Relaxed surfaces of Sc2FeRh5B2 (P4/mbm)

Miller indices refer to the conventional cell with roughly a = 9.3 Å, c = 3.1 Å. A slab's termination, or an adsorbate's site, needn't be the most stable one. Unless it was free, the lattice is the bulk crystal's, which may come from another functional.

A (311) slab with H added as an adsorbate (16 B, 8 Fe, 1 H, 40 Rh and 16 Sc atoms, net moment 30 μB), relaxed in RPBE with the first 41 atoms held:
81
Lattice="9.8579 0 0 -2.9288 12.8682 0 0 0 23.4466" pbc="T T F"
Rh 2.858 12.526 6.524
B 1.35 4.105 6.856
Sc -0.105 7.742 6.878
Rh 2.267 2.274 6.966
Sc 4.528 9.823 6.987
Fe 6.852 6.154 7.22
B 6.781 1.294 7.315
Rh -0.574 4.994 7.257
Rh 7.1 8.872 7.293
B 6.952 10.946 7.32
Fe 0.459 12.507 7.334
Rh 1.937 6.15 7.352
Rh 5.436 12.526 7.364
Sc -0.326 2.104 7.521
Rh 6.819 3.467 7.509
Sc 4.049 4.171 7.525
Rh 4.451 7.186 7.601
B 2.577 8.245 7.668
Rh 1.732 10.215 7.785
Rh 4.875 1.579 8.365
Rh -1.887 12.559 8.368
B 0.406 5.996 8.854
Sc -0.977 10.019 8.881
Rh 1.386 3.989 9.009
Sc 3.443 11.948 9.1
Rh -1.521 7.041 9.237
B 5.814 3.284 9.349
Rh 6.072 10.722 9.306
B 8.972 0.073 9.406
Fe 2.473 1.652 9.371
Rh 7.428 1.663 9.432
Rh 0.992 8.131 9.391
Fe 5.962 8.093 9.393
Rh 5.812 5.46 9.532
Rh 3.539 9.147 9.604
Sc 8.502 4.184 9.721
Sc 3.073 6.213 9.816
B 1.642 10.2 9.939
Rh 0.659 12.198 9.91
Rh 3.925 3.579 10.436
Rh 0.076 1.746 10.511
Rh 0.413 5.996 11.041
B -0.569 7.991 11.002
Sc -2.004 11.974 11.132
Sc 5.351 1.144 11.224
Rh 7.393 9.038 11.352
Rh 5.116 12.725 11.412
Rh 6.426 3.671 11.53
B 4.872 5.243 11.542
Rh 0.08 10.065 11.55
B 8.046 2.034 11.597
Fe 1.535 3.672 11.575
Rh 4.869 7.46 11.649
Fe 4.973 10.093 11.555
Rh 2.594 11.153 11.71
Rh 2.611 1.331 11.938
Sc 7.484 6.236 11.857
Sc 2.059 8.186 12.055
B 0.668 12.194 12.094
Rh -0.851 3.743 12.573
Rh 2.96 5.639 12.57
Rh -0.624 7.973 13.147
B -1.503 9.936 13.282
Rh 6.481 10.997 13.347
Sc -0.05 1.143 13.425
Rh 7.051 1.843 13.428
Sc 4.322 3.232 13.425
B 7.11 4.02 13.611
Fe 0.612 5.686 13.622
Rh 5.475 5.678 13.629
B 3.962 7.252 13.619
Rh -0.863 12.037 13.594
Rh 4.576 0.33 13.69
Rh 3.843 9.319 13.654
Fe 4.081 12.035 13.725
Rh 1.734 3.042 13.983
Sc 6.43 8.347 13.994
B 2.655 1.216 14.09
Sc 1.162 10.436 14.066
Rh 8.02 5.663 14.42
H 6.527 6.349 15.096

A (311) slab with H added as an adsorbate (16 B, 8 Fe, 1 H, 40 Rh and 16 Sc atoms, net moment 30.4 μB), relaxed in RPBE with the first 41 atoms held:
81
Lattice="9.8579 0 0 -2.9288 12.8682 0 0 0 23.4466" pbc="T T F"
Rh 2.858 12.526 6.524
B 1.35 4.105 6.856
Sc -0.105 7.742 6.878
Rh 2.267 2.274 6.966
Sc 4.528 9.823 6.987
Fe 6.852 6.154 7.22
B 6.781 1.294 7.315
Rh -0.574 4.994 7.257
Rh 7.1 8.872 7.293
B 6.952 10.946 7.32
Fe 0.459 12.507 7.334
Rh 1.937 6.15 7.352
Rh 5.436 12.526 7.364
Sc -0.326 2.104 7.521
Rh 6.819 3.467 7.509
Sc 4.049 4.171 7.525
Rh 4.451 7.186 7.601
B 2.577 8.245 7.668
Rh 1.732 10.215 7.785
Rh 4.875 1.579 8.365
Rh -1.887 12.559 8.368
B 0.406 5.996 8.854
Sc -0.977 10.019 8.881
Rh 1.386 3.989 9.009
Sc 3.443 11.948 9.1
Rh -1.521 7.041 9.237
B 5.814 3.284 9.349
Rh 6.072 10.722 9.306
B 8.972 0.073 9.406
Fe 2.473 1.652 9.371
Rh 7.428 1.663 9.432
Rh 0.992 8.131 9.391
Fe 5.962 8.093 9.393
Rh 5.812 5.46 9.532
Rh 3.539 9.147 9.604
Sc 8.502 4.184 9.721
Sc 3.073 6.213 9.816
B 1.642 10.2 9.939
Rh 0.659 12.198 9.91
Rh 3.925 3.579 10.436
Rh 0.076 1.746 10.511
Rh 0.409 5.99 11.038
B -0.569 7.986 11.005
Sc -1.996 11.985 11.128
Sc 5.361 1.137 11.235
Rh 7.392 9.044 11.34
Rh 5.117 12.739 11.416
Rh 6.431 3.658 11.513
B 4.881 5.245 11.543
B 8.054 2.04 11.589
Fe 1.526 3.669 11.57
Rh 4.851 7.471 11.637
Rh 0.08 10.056 11.554
Fe 4.971 10.101 11.551
Rh 2.589 11.16 11.716
Sc 7.483 6.243 11.845
Rh 2.63 1.337 11.942
Sc 2.043 8.165 12.073
B 0.657 12.183 12.084
Rh 8.968 3.734 12.59
Rh 2.958 5.624 12.584
Rh -0.663 7.972 13.156
B -1.501 9.946 13.275
Rh 6.487 11.011 13.335
Sc -0.06 1.153 13.428
Rh 7.026 1.865 13.467
Sc 4.36 3.205 13.486
B 7.065 4.039 13.642
Fe 0.608 5.669 13.612
Rh 5.492 5.668 13.577
B 3.978 7.245 13.624
Rh 3.835 9.319 13.645
Rh -0.852 12.04 13.586
Rh 4.577 0.346 13.732
Fe 4.098 12.034 13.73
Rh 1.736 3.062 13.971
Sc 6.404 8.372 13.954
B 2.629 1.22 14.095
Sc 1.199 10.465 14.069
Rh 8.066 5.678 14.422
H 5.58 1.6 14.596

A (311) slab with H added as an adsorbate (16 B, 8 Fe, 1 H, 40 Rh and 16 Sc atoms, net moment 30.5 μB), relaxed in RPBE with the first 41 atoms held:
81
Lattice="9.8579 0 0 -2.9288 12.8682 0 0 0 23.4466" pbc="T T F"
Rh 2.858 12.526 6.524
B 1.35 4.105 6.856
Sc -0.105 7.742 6.878
Rh 2.267 2.274 6.966
Sc 4.528 9.823 6.987
Fe 6.852 6.154 7.22
B 6.781 1.294 7.315
Rh -0.574 4.994 7.257
Rh 7.1 8.872 7.293
B 6.952 10.946 7.32
Fe 0.459 12.507 7.334
Rh 1.937 6.15 7.352
Rh 5.436 12.526 7.364
Sc -0.326 2.104 7.521
Rh 6.819 3.467 7.509
Sc 4.049 4.171 7.525
Rh 4.451 7.186 7.601
B 2.577 8.245 7.668
Rh 1.732 10.215 7.785
Rh 4.875 1.579 8.365
Rh -1.887 12.559 8.368
B 0.406 5.996 8.854
Sc -0.977 10.019 8.881
Rh 1.386 3.989 9.009
Sc 3.443 11.948 9.1
Rh -1.521 7.041 9.237
B 5.814 3.284 9.349
Rh 6.072 10.722 9.306
B 8.972 0.073 9.406
Fe 2.473 1.652 9.371
Rh 7.428 1.663 9.432
Rh 0.992 8.131 9.391
Fe 5.962 8.093 9.393
Rh 5.812 5.46 9.532
Rh 3.539 9.147 9.604
Sc 8.502 4.184 9.721
Sc 3.073 6.213 9.816
B 1.642 10.2 9.939
Rh 0.659 12.198 9.91
Rh 3.925 3.579 10.436
Rh 0.076 1.746 10.511
Rh 0.413 5.991 11.035
B -0.569 7.991 11.005
Sc -2 11.977 11.129
Sc 5.353 1.139 11.22
Rh 7.394 9.048 11.341
Rh 5.115 12.724 11.411
Rh 6.432 3.66 11.511
B 4.888 5.249 11.542
B 8.044 2.039 11.593
Fe 1.526 3.665 11.575
Rh 0.087 10.059 11.564
Fe 4.979 10.097 11.551
Rh 4.855 7.49 11.651
Rh 2.607 11.144 11.708
Sc 7.482 6.246 11.844
Rh 2.615 1.331 11.935
Sc 2.04 8.159 12.064
B 0.675 12.187 12.096
Rh 8.983 3.743 12.581
Rh 2.959 5.617 12.567
Rh -0.668 7.965 13.157
B -1.492 9.941 13.285
Rh 6.492 11.007 13.338
Sc -0.049 1.15 13.422
Rh 7.042 1.852 13.431
Sc 4.333 3.214 13.429
B 7.078 4.02 13.628
Fe 0.611 5.679 13.611
Rh 5.497 5.657 13.576
B 3.969 7.213 13.635
Rh -0.855 12.041 13.593
Rh 4.586 0.332 13.683
Rh 3.789 9.261 13.69
Fe 4.107 12.067 13.722
Rh 1.738 3.041 13.98
Sc 6.38 8.386 13.954
B 2.66 1.212 14.088
Sc 1.203 10.43 14.085
Rh 8.068 5.659 14.419
H 3.011 9.709 15.115

A (311) slab with S added as an adsorbate (16 B, 8 Fe, 40 Rh, 1 S and 16 Sc atoms, net moment 30.6 μB), relaxed in RPBE with the first 41 atoms held:
81
Lattice="9.8579 0 0 -2.9288 12.8682 0 0 0 23.4466" pbc="T T F"
Rh 2.858 12.526 6.524
B 1.35 4.105 6.856
Sc -0.105 7.742 6.878
Rh 2.267 2.274 6.966
Sc 4.528 9.823 6.987
Fe 6.852 6.154 7.22
B 6.781 1.294 7.315
Rh -0.574 4.994 7.257
Rh 7.1 8.872 7.293
B 6.952 10.946 7.32
Fe 0.459 12.507 7.334
Rh 1.937 6.15 7.352
Rh 5.436 12.526 7.364
Sc -0.326 2.104 7.521
Rh 6.819 3.467 7.509
Sc 4.049 4.171 7.525
Rh 4.451 7.186 7.601
B 2.577 8.245 7.668
Rh 1.732 10.215 7.785
Rh 4.875 1.579 8.365
Rh -1.887 12.559 8.368
B 0.406 5.996 8.854
Sc -0.977 10.019 8.881
Rh 1.386 3.989 9.009
Sc 3.443 11.948 9.1
Rh -1.521 7.041 9.237
B 5.814 3.284 9.349
Rh 6.072 10.722 9.306
B 8.972 0.073 9.406
Fe 2.473 1.652 9.371
Rh 7.428 1.663 9.432
Rh 0.992 8.131 9.391
Fe 5.962 8.093 9.393
Rh 5.812 5.46 9.532
Rh 3.539 9.147 9.604
Sc 8.502 4.184 9.721
Sc 3.073 6.213 9.816
B 1.642 10.2 9.939
Rh 0.659 12.198 9.91
Rh 3.925 3.579 10.436
Rh 0.076 1.746 10.511
Rh 0.416 5.995 11.038
B -0.564 7.994 11
Sc -2.019 11.97 11.129
Sc 5.359 1.134 11.225
Rh 7.394 9.035 11.341
Rh 5.103 12.736 11.427
Rh 6.433 3.659 11.506
B 4.887 5.242 11.535
B 8.041 2.036 11.595
Fe 1.524 3.666 11.568
Rh 4.865 7.469 11.643
Rh 0.084 10.061 11.553
Fe 4.967 10.095 11.558
Rh 2.607 11.151 11.7
Sc 7.492 6.239 11.84
Rh 2.614 1.329 11.93
Sc 2.068 8.187 12.068
B 0.682 12.177 12.103
Rh 8.982 3.744 12.579
Rh 2.955 5.616 12.566
Rh -0.647 7.972 13.157
B -1.51 9.951 13.26
Rh 6.481 10.997 13.326
Sc -0.075 1.142 13.429
Rh 7.029 1.851 13.429
Sc 4.313 3.204 13.42
B 7.086 4.019 13.626
Rh 5.505 5.633 13.569
Fe 0.618 5.694 13.614
B 3.994 7.187 13.617
Rh -0.886 12.062 13.58
Rh 4.545 0.377 13.691
Rh 3.896 9.224 13.708
Fe 4.074 12.061 13.783
Rh 1.712 3.058 13.975
Sc 6.434 8.348 13.966
B 2.617 1.228 14.086
Sc 1.055 10.41 14.137
Rh 8.078 5.66 14.422
S 3.224 10.731 15.423

A (311) slab with S added as an adsorbate (16 B, 8 Fe, 40 Rh, 1 S and 16 Sc atoms, net moment 29.5 μB), relaxed in RPBE with the first 41 atoms held:
81
Lattice="9.8579 0 0 -2.9288 12.8682 0 0 0 23.4466" pbc="T T F"
Rh 2.858 12.526 6.524
B 1.35 4.105 6.856
Sc -0.105 7.742 6.878
Rh 2.267 2.274 6.966
Sc 4.528 9.823 6.987
Fe 6.852 6.154 7.22
B 6.781 1.294 7.315
Rh -0.574 4.994 7.257
Rh 7.1 8.872 7.293
B 6.952 10.946 7.32
Fe 0.459 12.507 7.334
Rh 1.937 6.15 7.352
Rh 5.436 12.526 7.364
Sc -0.326 2.104 7.521
Rh 6.819 3.467 7.509
Sc 4.049 4.171 7.525
Rh 4.451 7.186 7.601
B 2.577 8.245 7.668
Rh 1.732 10.215 7.785
Rh 4.875 1.579 8.365
Rh -1.887 12.559 8.368
B 0.406 5.996 8.854
Sc -0.977 10.019 8.881
Rh 1.386 3.989 9.009
Sc 3.443 11.948 9.1
Rh -1.521 7.041 9.237
B 5.814 3.284 9.349
Rh 6.072 10.722 9.306
B 8.972 0.073 9.406
Fe 2.473 1.652 9.371
Rh 7.428 1.663 9.432
Rh 0.992 8.131 9.391
Fe 5.962 8.093 9.393
Rh 5.812 5.46 9.532
Rh 3.539 9.147 9.604
Sc 8.502 4.184 9.721
Sc 3.073 6.213 9.816
B 1.642 10.2 9.939
Rh 0.659 12.198 9.91
Rh 3.925 3.579 10.436
Rh 0.076 1.746 10.511
Rh 0.399 6.018 11.048
B -0.567 7.997 11.001
Sc -2.004 11.978 11.128
Sc 5.352 1.14 11.222
Rh 7.413 9.026 11.363
Rh 5.117 12.728 11.41
Rh 6.427 3.648 11.505
B 4.897 5.244 11.523
Rh 0.082 10.058 11.548
B 8.036 2.036 11.597
Fe 1.509 3.677 11.59
Rh 4.881 7.471 11.639
Fe 4.969 10.096 11.55
Rh 2.589 11.15 11.716
Sc 7.503 6.243 11.847
Rh 2.611 1.334 11.938
Sc 2.063 8.172 12.061
B 0.666 12.198 12.092
Rh 2.974 5.635 12.543
Rh 8.949 3.752 12.605
Rh -0.648 8.062 13.249
B -1.539 9.99 13.245
Rh 6.457 11.012 13.345
Sc -0.064 1.148 13.416
Rh 7.01 1.846 13.433
Sc 4.315 3.206 13.434
Rh 5.499 5.618 13.549
Fe 0.701 5.56 13.631
B 3.996 7.229 13.613
Rh 3.846 9.308 13.647
Rh -0.868 12.047 13.587
Rh 4.57 0.321 13.697
B 7.013 3.984 13.687
Fe 4.07 12.027 13.724
Rh 1.718 3.022 13.987
Sc 6.392 8.339 13.972
B 2.659 1.211 14.099
Sc 1.162 10.435 14.075
Rh 8.061 5.695 14.398
S -0.01 6.953 15.227

A (311) slab (16 B, 8 Fe, 40 Rh and 16 Sc atoms, net moment 30.4 μB), relaxed in RPBE with the first 41 atoms held:
80
Lattice="9.8579 0 0 -2.9288 12.8682 0 0 0 23.4466" pbc="T T F"
Rh 2.858 12.526 6.524
B 1.35 4.105 6.856
Sc -0.105 7.742 6.878
Rh 2.267 2.274 6.966
Sc 4.528 9.823 6.987
Fe 6.852 6.154 7.22
B 6.781 1.294 7.315
Rh -0.574 4.994 7.257
Rh 7.1 8.872 7.293
B 6.952 10.946 7.32
Fe 0.459 12.507 7.334
Rh 1.937 6.15 7.352
Rh 5.436 12.526 7.364
Sc -0.326 2.104 7.521
Rh 6.819 3.467 7.509
Sc 4.049 4.171 7.525
Rh 4.451 7.186 7.601
B 2.577 8.245 7.668
Rh 1.732 10.215 7.785
Rh 4.875 1.579 8.365
Rh -1.887 12.559 8.368
B 0.406 5.996 8.854
Sc -0.977 10.019 8.881
Rh 1.386 3.989 9.009
Sc 3.443 11.948 9.1
Rh -1.521 7.041 9.237
B 5.814 3.284 9.349
Rh 6.072 10.722 9.306
B 8.972 0.073 9.406
Fe 2.473 1.652 9.371
Rh 7.428 1.663 9.432
Rh 0.992 8.131 9.391
Fe 5.962 8.093 9.393
Rh 5.812 5.46 9.532
Rh 3.539 9.147 9.604
Sc 8.502 4.184 9.721
Sc 3.073 6.213 9.816
B 1.642 10.2 9.939
Rh 0.659 12.198 9.91
Rh 3.925 3.579 10.436
Rh 0.076 1.746 10.511
Rh 0.413 5.993 11.037
B -0.568 7.991 11.006
Sc -2.001 11.977 11.13
Sc 5.355 1.139 11.224
Rh 7.392 9.042 11.344
Rh 5.117 12.73 11.414
Rh 6.429 3.66 11.515
B 4.886 5.251 11.542
B 8.043 2.039 11.597
Fe 1.527 3.671 11.575
Rh 4.858 7.469 11.642
Rh 0.081 10.06 11.552
Fe 4.97 10.098 11.556
Rh 2.593 11.15 11.712
Sc 7.488 6.241 11.85
Rh 2.614 1.334 11.938
Sc 2.048 8.172 12.066
B 0.667 12.195 12.092
Rh 8.982 3.743 12.581
Rh 2.957 5.631 12.576
Rh -0.654 7.975 13.159
B -1.501 9.948 13.281
Rh 6.482 11.005 13.344
Sc -0.05 1.152 13.421
Rh 7.04 1.854 13.437
Sc 4.329 3.219 13.426
B 7.077 4.023 13.634
Fe 0.611 5.685 13.616
Rh 5.491 5.664 13.583
B 3.979 7.244 13.626
Rh -0.863 12.043 13.594
Rh 4.576 0.329 13.69
Rh 3.829 9.317 13.651
Fe 4.079 12.036 13.724
Rh 1.734 3.051 13.981
Sc 6.406 8.372 13.958
B 2.654 1.222 14.089
Sc 1.164 10.439 14.068
Rh 8.069 5.662 14.421
